Relaxed point defects in BaSnTeO6 (P312)

Each is one defect in a periodic cell, named by the atoms that it adds and removes. Nearby atoms may have rearranged, and its site needn't be the most stable one. Unless it was free, the lattice is the bulk crystal's, which may come from another functional.

Te in place of one O atom (Ba8O47Sn8Te9, charge +5, atomic moments summing to 0.8 μB), loosely relaxed in r2SCAN:
72
Lattice="-5.3519 -9.2697 0 -10.7037 0 0 0 0 -11.5556" pbc="T T T"
Te -13.415 -7.79 -11.529
Ba -4.912 -0.325 -11.542
O -11.897 -7.639 -10.238
O -14.261 -6.499 -10.041
O -8.346 -9.232 -9.856
O -8.856 -6.544 -9.921
O -6.267 -7.554 -9.772
O -11.332 -4.651 -9.83
O -5.978 -4.391 -9.814
O -3.894 -2.6 -9.832
O -11.742 -1.994 -9.774
O -9.176 -2.882 -9.734
O -6.429 -1.678 -9.56
Sn -10.54 -6.226 -8.833
Sn -5.398 -6.034 -8.755
Te -7.908 -7.753 -8.727
Te -10.773 -3.198 -8.651
Te -5.321 -2.999 -8.627
Te -13.434 -7.756 -8.474
Sn -2.645 -1.537 -8.539
Sn -8.073 -1.854 -8.38
O -9.595 -7.679 -7.759
O -12.227 -6.62 -7.666
O -4.523 -4.502 -7.731
O -7.087 -6.401 -7.635
O -10.045 -4.641 -7.613
O -7.331 -9.156 -7.525
O -4.239 -7.248 -7.497
O -12.329 -3.026 -7.539
O -9.879 -1.895 -7.491
O -4.385 -1.784 -7.466
O -6.826 -3.05 -7.388
O -7.69 -0.055 -7.436
Ba -10.693 -9.23 -5.731
Ba -5.383 -9.226 -5.726
Ba -8.069 -4.765 -5.708
Ba -13.381 -4.698 -5.742
O -8.721 -9.183 -4.015
O -14.487 -6.556 -3.953
O -6.026 -4.599 -3.958
O -3.763 -2.99 -4.038
O -11.614 -1.796 -4.015
O -8.527 -0.016 -4.014
O -6.531 -7.619 -3.883
O -9.054 -6.465 -3.94
O -9.108 -2.983 -3.934
O -6.213 -1.816 -3.923
O -11.888 -7.333 -3.808
O -11.454 -4.507 -3.813
Te -13.489 -7.793 -2.963
Sn -2.69 -1.569 -3.007
Te -5.302 -3.183 -2.882
Sn -7.944 -1.657 -2.855
Te -8.152 -7.758 -2.833
Sn -5.503 -6.222 -2.798
Sn -10.667 -6.066 -2.759
Te -10.684 -3.014 -2.835
O -4.706 -4.669 -1.763
O -9.661 -1.753 -1.762
O -7.695 -9.236 -1.712
O -12.722 -9.09 -1.682
O -14.991 -7.695 -1.69
O -9.748 -7.538 -1.724
O -7.192 -6.529 -1.683
O -6.829 -2.919 -1.71
O -12.181 -2.641 -1.696
O -4.261 -2.043 -1.747
O -10.158 -4.465 -1.632
O -12.716 -6.562 -1.291
Ba -0.476 -0.278 -0.06
Ba -8.032 -4.569 -0.003
Ba -2.709 -4.098 0.001

Te in place of one O atom (Ba8O47Sn8Te9, charge -1, atomic moments summing to 0.7 μB), loosely relaxed in r2SCAN:
72
Lattice="-5.3519 -9.2697 0 -10.7037 0 0 0 0 -11.5556" pbc="T T T"
Ba -10.524 -9.233 -11.551
Ba -13.343 -4.603 -11.517
Ba -7.955 -4.642 -11.521
Te -8.413 -0.312 -10.933
O -8.421 -9.198 -9.782
O -11.65 -7.484 -9.792
O -6.339 -7.457 -9.719
O -8.874 -6.475 -9.738
O -5.911 -4.465 -9.678
O -3.616 -2.907 -9.657
O -11.53 -1.9 -9.671
O -6.075 -1.78 -9.665
O -14.233 -6.141 -9.611
O -11.349 -4.608 -9.647
O -9.023 -3.286 -9.529
Te -13.361 -7.687 -8.66
Sn -7.968 -1.662 -8.665
Te -7.907 -7.706 -8.614
Sn -10.616 -6.255 -8.61
Sn -5.282 -6.082 -8.569
Te -5.214 -3.035 -8.561
Te -10.654 -3.209 -8.535
Sn -2.543 -1.544 -8.546
O -7.229 -9.15 -7.533
O -9.498 -7.649 -7.543
O -7.051 -6.393 -7.502
O -6.801 -2.85 -7.464
O -9.676 -1.953 -7.462
O -4.268 -1.751 -7.452
O -7.559 -0.041 -7.489
O -14.93 -7.366 -7.402
O -12.285 -6.64 -7.439
O -10.145 -4.679 -7.374
O -4.677 -4.465 -7.41
O -12.211 -2.918 -7.418
Ba -15.913 -9.264 -5.819
Ba -10.918 -9.243 -5.829
Ba -13.314 -4.803 -5.804
Ba -8.01 -4.501 -5.785
O -13.929 -9.16 -4.095
O -8.832 -9.15 -4.128
O -11.884 -7.303 -4.139
O -9.039 -6.347 -4.051
O -6.36 -1.947 -4.066
O -6.559 -7.616 -4.012
O -3.748 -6.477 -4.036
O -6.081 -4.662 -3.958
O -11.406 -4.401 -3.991
O -3.851 -3.05 -4.027
O -9.203 -2.803 -4.022
O -1.041 -1.717 -4.038
Te -13.388 -7.683 -2.967
Te -8.191 -7.708 -2.998
Sn -2.835 -1.563 -3.049
Sn -5.429 -6.289 -2.859
Sn -10.781 -6.036 -2.922
Te -5.435 -3.19 -2.904
Te -10.767 -2.95 -2.893
Sn -8.031 -1.501 -2.9
O -12.515 -9.108 -2.022
O -7.792 -9.206 -1.864
O -9.738 -7.44 -1.863
O -14.975 -7.666 -1.837
O -7.167 -6.583 -1.766
O -12.525 -6.367 -1.844
O -10.141 -4.422 -1.773
O -7.012 -2.933 -1.807
O -1.64 -2.744 -1.779
O -4.495 -1.887 -1.845
O -9.825 -1.653 -1.835
O -4.834 -4.626 -1.737
Ba -0.788 -0.062 -0.045

Te in place of one Ba atom (Ba7O48Sn8Te9, charge +2), loosely relaxed in r2SCAN:
72
Lattice="-5.3519 -9.2697 0 -10.7037 0 0 0 0 -11.5556" pbc="T T T"
Ba -10.531 -9.261 -11.508
Ba -8.025 -4.761 -11.531
Ba -2.653 -4.534 -11.533
O -8.803 -0.025 -10.422
O -11.889 -7.476 -9.908
O -3.716 -6.431 -9.916
O -9.178 -3.02 -9.88
O -6.298 -1.827 -9.878
O -6.496 -7.541 -9.807
O -9.022 -6.519 -9.798
O -11.382 -4.593 -9.77
O -5.998 -4.511 -9.825
O -3.782 -2.884 -9.793
O -11.656 -1.854 -9.835
O -8.679 -9.204 -9.724
Sn -8.074 -1.647 -8.899
Te -13.43 -7.599 -8.807
Te -8.038 -7.748 -8.66
Sn -10.698 -6.192 -8.675
Sn -5.449 -6.16 -8.734
Te -10.735 -3.114 -8.715
Te -5.354 -3.074 -8.704
Sn -2.647 -1.547 -8.673
O -12.898 -9.201 -7.966
O -14.99 -7.559 -7.703
O -9.741 -1.798 -7.694
O -9.641 -7.567 -7.559
O -12.475 -6.48 -7.609
O -7.129 -6.436 -7.559
O -4.762 -4.563 -7.601
O -10.08 -4.543 -7.576
O -12.272 -2.909 -7.552
O -6.95 -2.854 -7.631
O -4.403 -1.839 -7.566
O -7.395 -9.183 -7.533
Ba -8.006 -4.584 -5.802
Ba -2.758 -4.634 -5.806
Ba -5.405 -0.051 -5.837
Ba -10.687 -0.007 -5.825
O -8.727 -9.147 -3.983
O -6.431 -7.579 -3.953
O -11.778 -7.52 -3.976
O -8.94 -6.391 -3.954
O -5.924 -4.594 -3.984
O -11.359 -4.536 -3.981
O -13.953 -9.225 -3.855
O -3.734 -2.931 -3.947
O -6.281 -1.872 -3.944
O -11.653 -1.773 -3.949
O -14.35 -6.559 -3.76
O -9.165 -2.795 -3.717
Te -8.033 -7.724 -2.87
Sn -10.673 -6.161 -2.857
Te -5.315 -3.151 -2.85
Te -10.822 -3.103 -2.873
Sn -2.725 -1.483 -2.86
Te -13.257 -7.783 -2.799
Sn -5.393 -6.217 -2.816
Sn -7.908 -1.542 -2.719
O -7.403 -9.165 -1.763
O -12.548 -9.178 -1.706
O -9.584 -7.477 -1.734
O -12.417 -6.452 -1.72
O -7.076 -6.473 -1.743
O -4.703 -4.622 -1.735
O -10.144 -4.457 -1.712
O -6.892 -2.99 -1.719
O -12.269 -2.8 -1.709
O -4.397 -1.885 -1.722
O -14.917 -7.834 -1.478
O -9.608 -1.444 -1.355
Te -10.175 -0.002 -0.222

Te in place of one Ba atom (Ba7O48Sn8Te9, charge +1, atomic moments summing to 0.8 μB), loosely relaxed in r2SCAN:
72
Lattice="-5.3519 -9.2697 0 -10.7037 0 0 0 0 -11.5556" pbc="T T T"
Ba -8.022 -4.744 -11.551
Ba -2.675 -4.58 -11.548
Ba -5.203 -0.03 -11.524
O -14.099 -9.183 -10.201
O -11.883 -7.493 -9.884
O -3.718 -6.432 -9.878
O -6.503 -7.502 -9.787
O -9.03 -6.478 -9.785
O -11.368 -4.562 -9.789
O -5.988 -4.504 -9.789
O -9.134 -2.994 -9.833
O -3.77 -2.865 -9.802
O -11.614 -1.805 -9.831
O -6.286 -1.816 -9.826
O -8.685 -9.168 -9.732
Te -13.441 -7.645 -8.791
Sn -8.039 -1.632 -8.808
Te -8.05 -7.711 -8.652
Sn -10.731 -6.183 -8.68
Sn -5.43 -6.153 -8.687
Te -10.72 -3.097 -8.718
Te -5.323 -3.073 -8.678
Sn -2.635 -1.516 -8.698
O -12.855 -9.193 -7.854
O -15.001 -7.587 -7.677
O -9.729 -1.811 -7.65
O -9.653 -7.544 -7.554
O -12.498 -6.468 -7.614
O -4.707 -4.553 -7.582
O -10.113 -4.54 -7.571
O -12.267 -2.878 -7.576
O -6.906 -2.861 -7.577
O -4.371 -1.822 -7.564
O -7.403 -9.157 -7.54
O -7.136 -6.41 -7.541
Ba -8.085 -4.567 -5.762
Ba -2.651 -4.585 -5.783
Ba -10.724 -0.084 -5.79
Ba -5.386 -0.061 -5.825
O -11.832 -1.968 -4.175
O -11.209 -4.613 -4.071
O -8.684 -9.199 -4.038
O -11.79 -7.504 -4.023
O -8.877 -6.477 -3.971
O -3.882 -2.967 -4.029
O -6.346 -1.839 -3.961
O -6.372 -7.622 -3.935
O -6.058 -4.603 -3.941
O -9.105 -2.734 -3.887
O -14.05 -9.146 -3.829
O -14.344 -6.468 -3.745
Sn -2.754 -1.59 -2.952
Te -7.99 -7.813 -2.881
Sn -10.609 -6.209 -2.876
Te -10.817 -3.14 -2.926
Te -5.407 -3.131 -2.87
Te -13.254 -7.728 -2.822
Sn -5.411 -6.2 -2.804
Sn -7.984 -1.5 -2.745
O -1.759 -3.029 -1.878
O -12.522 -9.14 -1.776
O -9.568 -7.609 -1.785
O -4.447 -1.862 -1.791
O -1.998 -0.019 -1.828
O -7.069 -6.565 -1.711
O -12.369 -6.446 -1.741
O -10.111 -4.588 -1.735
O -4.791 -4.584 -1.718
O -6.958 -2.929 -1.713
O -14.871 -7.706 -1.438
O -9.444 -1.26 -1.114
Te -15.462 -9.12 -0.136

Te in place of one Sn atom (Ba8O48Sn7Te9, charge +2), loosely relaxed in r2SCAN:
72
Lattice="-5.3519 -9.2697 0 -10.7037 0 0 0 0 -11.5556" pbc="T T T"
O -8.599 -9.173 -9.798
O -14.037 -9.144 -9.766
O -11.839 -7.497 -9.799
O -8.927 -6.448 -9.764
O -11.325 -4.548 -9.783
O -9.131 -2.901 -9.784
O -3.797 -2.949 -9.764
O -6.322 -1.87 -9.799
O -11.656 -1.827 -9.784
O -6.344 -7.465 -9.743
O -3.744 -6.4 -9.739
O -5.966 -4.678 -9.739
Te -13.363 -7.738 -8.668
Te -8.039 -7.733 -8.669
Sn -10.703 -6.156 -8.669
Te -5.354 -6.183 -8.668
Te -10.703 -3.091 -8.668
Te -5.353 -3.071 -8.668
Sn -8.05 -1.558 -8.668
Sn -2.654 -1.558 -8.668
O -7.369 -9.144 -7.573
O -4.357 -7.463 -7.596
O -12.479 -6.45 -7.572
O -6.96 -6.399 -7.594
O -4.738 -4.679 -7.598
O -10.084 -4.548 -7.552
O -12.275 -2.9 -7.553
O -6.908 -2.95 -7.57
O -9.753 -1.825 -7.553
O -12.807 -9.176 -7.536
O -9.566 -7.497 -7.539
O -4.383 -1.871 -7.538
Ba -13.333 -4.61 -5.696
Ba -8.073 -4.613 -5.695
Ba -10.701 -0.052 -5.697
Ba -5.35 -0.001 -5.708
O -13.994 -9.182 -4.005
O -8.644 -9.18 -4.008
O -11.812 -7.533 -4.007
O -6.455 -7.536 -4.008
O -14.329 -6.459 -4.006
O -8.98 -6.466 -4.006
O -11.303 -4.55 -4.009
O -5.974 -4.547 -4.007
O -9.139 -2.881 -4.009
O -3.782 -2.897 -4.008
O -11.665 -1.841 -4.009
O -6.3 -1.83 -4.007
Te -13.383 -7.723 -2.89
Te -8.023 -7.724 -2.891
Sn -10.703 -6.19 -2.89
Sn -5.352 -6.181 -2.891
Te -10.703 -3.091 -2.891
Te -5.35 -3.096 -2.891
Sn -8.018 -1.543 -2.891
Sn -2.683 -1.542 -2.892
O -12.762 -9.18 -1.774
O -7.411 -9.183 -1.775
O -14.952 -7.538 -1.775
O -9.593 -7.534 -1.773
O -12.426 -6.466 -1.774
O -7.076 -6.46 -1.774
O -10.102 -4.551 -1.773
O -4.727 -4.549 -1.776
O -12.266 -2.882 -1.773
O -6.918 -2.898 -1.775
O -9.738 -1.844 -1.772
O -4.399 -1.833 -1.773
Ba -13.334 -4.609 -0.085
Ba -8.07 -4.609 -0.085
Ba -10.705 -0.054 -0.085
Ba -5.35 -0.003 -0.073

Sn in place of one O atom (Ba8O47Sn9Te8, charge +2), loosely relaxed in r2SCAN:
72
Lattice="-5.3519 -9.2697 0 -10.7037 0 0 0 0 -11.5556" pbc="T T T"
Ba -8.044 -4.527 -11.547
Ba -2.763 -4.209 -11.536
Ba -4.976 -0.304 -11.513
Sn -13.352 -7.809 -11.403
O -11.618 -7.499 -10.235
O -8.341 -9.173 -9.86
O -8.778 -6.449 -9.872
O -11.279 -4.588 -9.889
O -6.216 -7.522 -9.753
O -14.207 -6.301 -9.791
O -5.971 -4.362 -9.756
O -3.899 -2.587 -9.819
O -11.67 -1.911 -9.731
O -9.123 -2.841 -9.636
O -6.442 -1.63 -9.464
Sn -10.616 -6.302 -8.921
Te -7.859 -7.691 -8.717
Sn -5.267 -6.018 -8.72
Te -10.769 -3.214 -8.636
Te -5.33 -2.967 -8.574
Sn -2.631 -1.497 -8.56
Te -13.479 -7.858 -8.41
Sn -8.086 -1.784 -8.232
O -9.521 -7.624 -7.739
O -12.195 -6.753 -7.594
O -6.999 -6.377 -7.609
O -10.126 -4.713 -7.625
O -4.541 -4.427 -7.633
O -12.384 -3.058 -7.592
O -7.279 -9.134 -7.543
O -4.377 -1.707 -7.472
O -4.214 -7.218 -7.355
O -9.916 -1.997 -7.371
O -6.83 -3.046 -7.328
O -7.796 -0.117 -7.133
Ba -10.747 -9.134 -5.763
Ba -13.332 -4.821 -5.782
Ba -5.331 -9.192 -5.728
Ba -8.137 -4.82 -5.724
O -8.591 -0.015 -4.06
O -8.769 -9.216 -4.009
O -6.627 -7.582 -3.976
O -11.926 -7.366 -3.978
O -3.801 -6.577 -4.043
O -6.042 -4.622 -4.004
O -3.737 -3.042 -4.04
O -6.218 -1.856 -3.995
O -11.6 -1.789 -3.99
O -9.161 -6.49 -3.939
O -11.438 -4.517 -3.853
O -9.107 -2.988 -3.95
Te -13.488 -7.789 -2.981
Sn -2.691 -1.59 -3.002
Te -8.2 -7.757 -2.86
Sn -5.497 -6.264 -2.863
Te -5.319 -3.2 -2.931
Sn -7.949 -1.615 -2.898
Te -10.678 -3.058 -2.838
Sn -10.824 -6.142 -2.731
O -12.68 -9.159 -1.847
O -7.646 -9.23 -1.751
O -15.069 -7.724 -1.84
O -4.743 -4.68 -1.799
O -6.853 -2.937 -1.77
O -4.302 -2.03 -1.781
O -9.659 -1.818 -1.75
O -9.77 -7.583 -1.727
O -7.216 -6.515 -1.737
O -10.159 -4.526 -1.663
O -12.206 -2.717 -1.707
O -12.669 -6.537 -1.611
Ba -0.39 -0.207 -0.074

Sn in place of one O atom (Ba8O47Sn9Te8, charge +4), loosely relaxed in r2SCAN:
72
Lattice="-5.3519 -9.2697 0 -10.7037 0 0 0 0 -11.5556" pbc="T T T"
Ba -4.948 -0.248 -11.524
O -9.209 -2.822 -9.86
O -8.393 -9.241 -9.802
O -8.773 -6.541 -9.795
O -14.241 -6.445 -9.779
O -11.274 -4.668 -9.773
O -3.87 -2.757 -9.816
O -11.789 -2.03 -9.818
O -6.228 -7.63 -9.663
O -11.818 -7.513 -9.747
O -6.019 -4.499 -9.741
O -6.397 -1.777 -9.721
Sn -10.449 -6.197 -8.691
Te -10.743 -3.159 -8.682
Te -7.871 -7.806 -8.63
Sn -5.354 -6.096 -8.638
Te -5.361 -3.043 -8.646
Sn -8.078 -1.751 -8.582
Sn -2.669 -1.6 -8.558
Te -13.247 -7.416 -8.454
O -13.01 -9.172 -7.859
O -9.508 -7.646 -7.606
O -9.897 -4.522 -7.624
O -4.637 -4.481 -7.601
O -9.857 -1.777 -7.62
O -7.331 -9.261 -7.493
O -7 -6.516 -7.49
O -12.283 -3.032 -7.537
O -6.902 -2.914 -7.454
O -4.43 -1.777 -7.528
O -14.795 -7.244 -7.399
O -12.116 -6.436 -7.375
Ba -5.415 -0.007 -5.756
Ba -5.372 -9.207 -5.731
Ba -8.009 -4.724 -5.69
Ba -2.717 -4.644 -5.688
O -8.498 -0.032 -4.137
O -8.803 -9.143 -3.992
O -11.842 -7.365 -3.997
O -14.496 -6.596 -4.03
O -5.982 -4.648 -3.964
O -9.182 -2.992 -3.953
O -3.789 -2.964 -4.005
O -6.265 -1.906 -3.98
O -11.674 -1.773 -3.997
O -6.577 -7.613 -3.902
O -9.077 -6.379 -3.881
O -11.522 -4.493 -3.797
Te -13.417 -7.803 -3.072
Sn -2.75 -1.531 -2.978
Te -5.337 -3.206 -2.871
Sn -7.988 -1.668 -2.907
Te -8.187 -7.712 -2.831
Sn -5.462 -6.275 -2.807
Te -10.744 -3.011 -2.826
Sn -10.784 -6.086 -2.74
O -12.688 -9.188 -1.85
O -14.961 -7.773 -1.787
O -4.704 -4.685 -1.758
O -6.903 -2.983 -1.758
O -9.704 -1.737 -1.788
O -7.742 -9.205 -1.704
O -9.758 -7.494 -1.692
O -7.151 -6.55 -1.666
O -1.538 -2.622 -1.674
O -4.356 -2.004 -1.739
O -12.642 -6.622 -1.602
O -10.231 -4.458 -1.618
Sn -13.496 -8.045 -0.142
Ba -0.529 -0.28 -0.056
Ba -8.052 -4.623 -0.009
Ba -2.628 -4.26 -0.017

Sn in place of one O atom (Ba8O47Sn9Te8, charge +6), loosely relaxed in r2SCAN:
72
Lattice="-5.3519 -9.2697 0 -10.7037 0 0 0 0 -11.5556" pbc="T T T"
O -12.063 -7.836 -10.108
O -14.425 -7.023 -10.14
O -9.257 -2.902 -9.85
O -8.503 -9.257 -9.764
O -8.869 -6.541 -9.816
O -11.383 -4.665 -9.782
O -5.978 -4.552 -9.791
O -3.889 -2.739 -9.802
O -11.833 -1.98 -9.82
O -6.424 -1.865 -9.703
O -6.373 -7.646 -9.646
Sn -10.474 -6.106 -8.696
Te -10.813 -3.126 -8.695
Te -8.006 -7.82 -8.619
Te -13.362 -7.639 -8.607
Sn -5.526 -6.136 -8.62
Te -5.35 -3.112 -8.644
Sn -8.079 -1.907 -8.552
Sn -2.72 -1.584 -8.526
O -7.623 -0.012 -7.877
O -9.687 -7.648 -7.657
O -12.277 -6.472 -7.715
O -4.588 -4.604 -7.67
O -9.873 -1.763 -7.651
O -14.897 -7.371 -7.599
O -10.001 -4.489 -7.592
O -7.159 -6.503 -7.479
O -6.896 -3.077 -7.456
O -12.316 -2.989 -7.523
O -4.457 -1.881 -7.473
O -7.47 -9.23 -7.426
Ba -5.395 -9.226 -5.721
Ba -13.364 -4.636 -5.703
Ba -5.329 -0.043 -5.714
Ba -8.07 -4.699 -5.64
O -13.829 -9.261 -3.957
O -8.716 -9.165 -3.987
O -11.825 -7.329 -3.959
O -3.809 -6.558 -3.978
O -3.768 -2.958 -4.015
O -11.599 -1.772 -4.021
O -8.987 -6.43 -3.893
O -6.033 -4.57 -3.903
O -11.376 -4.46 -3.861
O -9.062 -2.899 -3.925
O -6.491 -7.651 -3.815
O -6.181 -1.769 -3.834
Te -13.395 -7.708 -3.026
Sn -2.664 -1.549 -2.995
Te -8.142 -7.752 -2.79
Sn -5.494 -6.212 -2.776
Sn -10.662 -6.036 -2.778
Te -5.283 -3.168 -2.828
Te -10.642 -2.977 -2.842
Sn -7.918 -1.626 -2.786
O -7.713 -9.238 -1.667
O -9.751 -7.509 -1.708
O -4.692 -4.675 -1.733
O -10.101 -4.422 -1.663
O -12.134 -2.604 -1.7
O -4.189 -2.084 -1.689
O -9.649 -1.692 -1.746
O -12.671 -8.989 -1.579
O -14.838 -7.608 -1.597
O -7.138 -6.571 -1.614
O -12.556 -6.348 -1.634
O -6.791 -2.874 -1.632
Sn -13.263 -7.57 -0.2
Ba -2.666 -4.032 -0.068
Ba -8.015 -4.62 -0.014
Ba -4.941 -0.36 -0.004
Ba -0.455 -0.198 -0.049

Sn in place of one O atom (Ba8O47Sn9Te8, charge -2), loosely relaxed in r2SCAN:
72
Lattice="-5.3519 -9.2697 0 -10.7037 0 0 0 0 -11.5556" pbc="T T T"
Ba -10.324 -9.108 -11.462
Ba -13.304 -4.526 -11.477
Ba -7.972 -4.898 -11.445
O -6.464 -7.017 -10.121
O -2.8 -0.197 -9.982
O -9.165 -6.76 -9.892
O -11.842 -7.638 -9.82
O -11.299 -4.814 -9.755
O -6.008 -4.223 -9.8
O -11.485 -2.116 -9.795
O -5.956 -1.532 -9.775
O -3.686 -2.957 -9.692
O -3.629 -5.981 -9.61
O -9.014 -3.472 -9.53
Sn -8.017 -1.504 -9.117
Te -13.565 -7.698 -8.782
Te -7.947 -7.632 -8.683
Sn -5.447 -5.901 -8.72
Sn -10.777 -6.423 -8.6
Te -10.652 -3.418 -8.604
Te -5.296 -2.885 -8.638
Sn -2.546 -1.679 -8.609
Sn -10.658 -0.158 -8.614
O -7.29 -5.958 -7.796
O -12.327 -3.287 -7.668
O -6.893 -2.564 -7.63
O -9.67 -7.683 -7.506
O -4.663 -7.362 -7.473
O -12.544 -6.63 -7.528
O -4.871 -4.349 -7.45
O -9.859 -2.003 -7.54
O -4.268 -1.711 -7.49
O -13.247 -9.228 -7.442
O -10.181 -4.825 -7.386
O -1.495 -0.542 -7.299
Ba -5.714 -0.044 -5.954
Ba -2.748 -4.75 -5.864
Ba -7.959 -4.335 -5.918
Ba -15.699 -9.266 -5.52
O -8.782 -9.112 -4.08
O -8.912 -6.289 -4.05
O -6.441 -7.601 -4.032
O -11.722 -7.452 -3.977
O -14.288 -6.571 -3.999
O -5.946 -4.629 -4.005
O -11.373 -4.4 -3.981
O -3.776 -2.973 -4.014
O -9.147 -2.755 -3.96
O -6.31 -1.918 -3.968
O -11.668 -1.69 -3.973
O -13.73 -9.209 -3.917
Te -8.076 -7.67 -3.006
Sn -2.77 -1.509 -2.993
Sn -5.301 -6.256 -2.903
Sn -10.669 -6.024 -2.936
Te -5.341 -3.177 -2.877
Te -10.718 -2.957 -2.857
Te -13.242 -7.716 -2.809
Sn -7.939 -1.556 -2.723
O -7.619 -9.155 -1.844
O -14.877 -7.602 -1.769
O -9.582 -7.364 -1.834
O -7.013 -6.554 -1.812
O -12.388 -6.357 -1.769
O -4.668 -4.621 -1.79
O -10.07 -4.418 -1.77
O -1.586 -2.746 -1.764
O -4.435 -1.86 -1.805
O -12.587 -9.149 -1.68
O -6.918 -3.039 -1.744
O -9.753 -1.687 -1.74
Ba -5.707 -9.138 -0.182

Sn in place of one O atom (Ba8O47Sn9Te8, charge +3, atomic moments summing to 0.8 μB), loosely relaxed in r2SCAN:
72
Lattice="-5.3519 -9.2697 0 -10.7037 0 0 0 0 -11.5556" pbc="T T T"
Sn -13.336 -7.611 -11.503
Ba -8.037 -4.54 -11.537
Ba -2.77 -4.082 -11.545
Ba -4.987 -0.334 -11.508
O -11.683 -7.548 -10.272
O -14.263 -6.389 -10.029
O -8.359 -9.189 -9.856
O -8.838 -6.474 -9.896
O -11.345 -4.622 -9.871
O -6.27 -7.522 -9.808
O -5.967 -4.365 -9.792
O -3.918 -2.557 -9.818
O -11.696 -1.942 -9.731
O -9.154 -2.905 -9.628
O -6.463 -1.659 -9.445
Sn -10.649 -6.32 -8.927
Sn -5.286 -6.046 -8.802
Te -7.89 -7.694 -8.732
Te -10.802 -3.243 -8.626
Te -5.324 -2.995 -8.581
Te -13.481 -7.975 -8.473
Sn -2.644 -1.494 -8.541
Sn -8.097 -1.873 -8.226
O -9.555 -7.644 -7.754
O -12.25 -6.811 -7.666
O -7.015 -6.368 -7.656
O -4.493 -4.487 -7.717
O -10.179 -4.747 -7.611
O -12.401 -3.051 -7.572
O -7.29 -9.122 -7.544
O -4.239 -7.282 -7.494
O -9.924 -2.029 -7.367
O -4.383 -1.753 -7.448
O -6.813 -3.105 -7.323
O -7.811 -0.153 -7.173
Ba -10.723 -9.153 -5.759
Ba -13.329 -4.814 -5.79
Ba -5.327 -9.19 -5.731
Ba -8.151 -4.83 -5.726
O -13.926 -9.257 -3.98
O -8.733 -9.21 -4.013
O -3.821 -6.567 -3.998
O -6.07 -4.587 -3.955
O -3.747 -3.031 -4.043
O -11.58 -1.788 -4.016
O -6.565 -7.603 -3.907
O -11.91 -7.353 -3.944
O -9.108 -6.5 -3.931
O -11.384 -4.512 -3.878
O -9.062 -2.948 -3.942
O -6.201 -1.786 -3.926
Te -13.471 -7.741 -2.955
Sn -2.667 -1.591 -3.02
Te -5.309 -3.169 -2.902
Te -10.647 -3.04 -2.859
Te -8.174 -7.772 -2.835
Sn -5.509 -6.226 -2.809
Sn -7.936 -1.593 -2.837
Sn -10.761 -6.116 -2.739
O -4.738 -4.653 -1.772
O -4.25 -2.034 -1.763
O -7.635 -9.247 -1.736
O -12.721 -9.069 -1.701
O -14.979 -7.619 -1.689
O -9.764 -7.588 -1.729
O -7.214 -6.524 -1.696
O -10.113 -4.498 -1.681
O -6.821 -2.881 -1.707
O -12.175 -2.712 -1.734
O -9.659 -1.787 -1.745
O -12.632 -6.445 -1.601
Ba -0.398 -0.224 -0.05

Sn in place of one O atom (Ba8O47Sn9Te8, charge +5, atomic moments summing to 0.8 μB), loosely relaxed in r2SCAN:
72
Lattice="-5.3519 -9.2697 0 -10.7037 0 0 0 0 -11.5556" pbc="T T T"
Ba -8.035 -4.587 -11.54
Ba -4.964 -0.367 -11.533
O -11.947 -7.753 -10.183
O -14.36 -6.731 -10.156
O -8.927 -6.538 -9.88
O -8.465 -9.235 -9.794
O -6.375 -7.581 -9.766
O -11.388 -4.647 -9.827
O -5.954 -4.471 -9.828
O -3.901 -2.641 -9.809
O -11.777 -1.966 -9.773
O -9.211 -2.9 -9.743
O -6.442 -1.783 -9.584
Sn -10.606 -6.218 -8.797
Te -7.982 -7.757 -8.684
Sn -5.432 -6.113 -8.746
Te -10.807 -3.182 -8.657
Te -13.441 -7.863 -8.598
Te -5.332 -3.077 -8.624
Sn -2.689 -1.538 -8.518
Sn -8.077 -1.899 -8.386
O -12.341 -6.634 -7.754
O -9.648 -7.642 -7.693
O -4.529 -4.585 -7.731
O -4.263 -7.381 -7.602
O -7.114 -6.422 -7.603
O -10.106 -4.627 -7.601
O -7.401 -9.161 -7.48
O -12.351 -3.01 -7.532
O -9.889 -1.89 -7.503
O -7.621 -0.099 -7.491
O -6.853 -3.132 -7.406
O -4.421 -1.858 -7.447
Ba -13.357 -4.712 -5.752
Ba -10.668 -9.258 -5.728
Ba -5.374 -9.203 -5.724
Ba -8.12 -4.763 -5.688
O -8.695 -9.189 -3.994
O -11.853 -7.344 -3.952
O -3.824 -6.56 -3.966
O -3.759 -2.993 -4.022
O -11.582 -1.779 -4.023
O -13.863 -9.252 -3.921
O -9.006 -6.474 -3.914
O -6.064 -4.565 -3.902
O -11.348 -4.481 -3.898
O -9.042 -2.908 -3.935
O -6.492 -7.647 -3.813
O -6.177 -1.751 -3.841
Te -13.415 -7.7 -2.987
Sn -2.653 -1.574 -3.006
Te -10.631 -3.004 -2.863
Te -8.142 -7.772 -2.793
Sn -5.508 -6.203 -2.766
Sn -10.673 -6.063 -2.788
Te -5.288 -3.161 -2.845
Sn -7.92 -1.616 -2.79
O -7.679 -9.255 -1.679
O -9.759 -7.547 -1.727
O -12.566 -6.32 -1.658
O -4.709 -4.658 -1.734
O -10.079 -4.451 -1.692
O -12.137 -2.663 -1.724
O -4.196 -2.066 -1.71
O -9.65 -1.729 -1.745
O -14.857 -7.568 -1.571
O -7.174 -6.551 -1.629
O -6.791 -2.858 -1.636
O -12.708 -8.957 -1.55
Sn -13.262 -7.477 -0.15
Ba -2.719 -4.01 -0.027
Ba -0.43 -0.221 -0.042
